Relaxed structures from a DFT study of a free-standing (0001) film of 2 cation layers cut from wurtzite (P63mc) ZnO; 2×2 cell, with 2 × (F⁻ added on the positive face and H⁺ added on the negative face) per 36 Å² cell

They can include metastable forms, forms that only their symmetry keeps from distorting, and reference structures, such as a clean host or a free molecule. Many lattices were held, and may come from another functional. Learned potentials proposed many of the starting structures, and made any amorphous part.

A film (2 F, 2 H, 8 O and 8 Zn atoms), relaxed in r2SCAN+rVV10:
20
Lattice="6.4613 0 0 3.2307 5.5957 0 0 0 19.5" pbc="T T F"
H 5.072 4.526 7.013
H 6.198 1.961 7.178
O 3.32 1.835 7.933
O 4.871 4.611 7.952
O 6.4 1.865 8.116
O 7.986 4.657 8.143
Zn 1.727 0.977 8.456
Zn 3.099 3.651 8.451
Zn 4.718 0.847 8.809
Zn 6.511 3.756 8.902
O 1.598 0.894 10.385
O 3.253 3.698 10.425
O 4.794 0.916 10.842
O 6.391 3.713 10.857
Zn 3.132 1.886 11.096
Zn 4.739 4.696 11.141
Zn 6.568 1.744 11.408
Zn 8.204 4.558 11.365
F 1.774 2.65 12.45
F 3.424 5.488 12.487
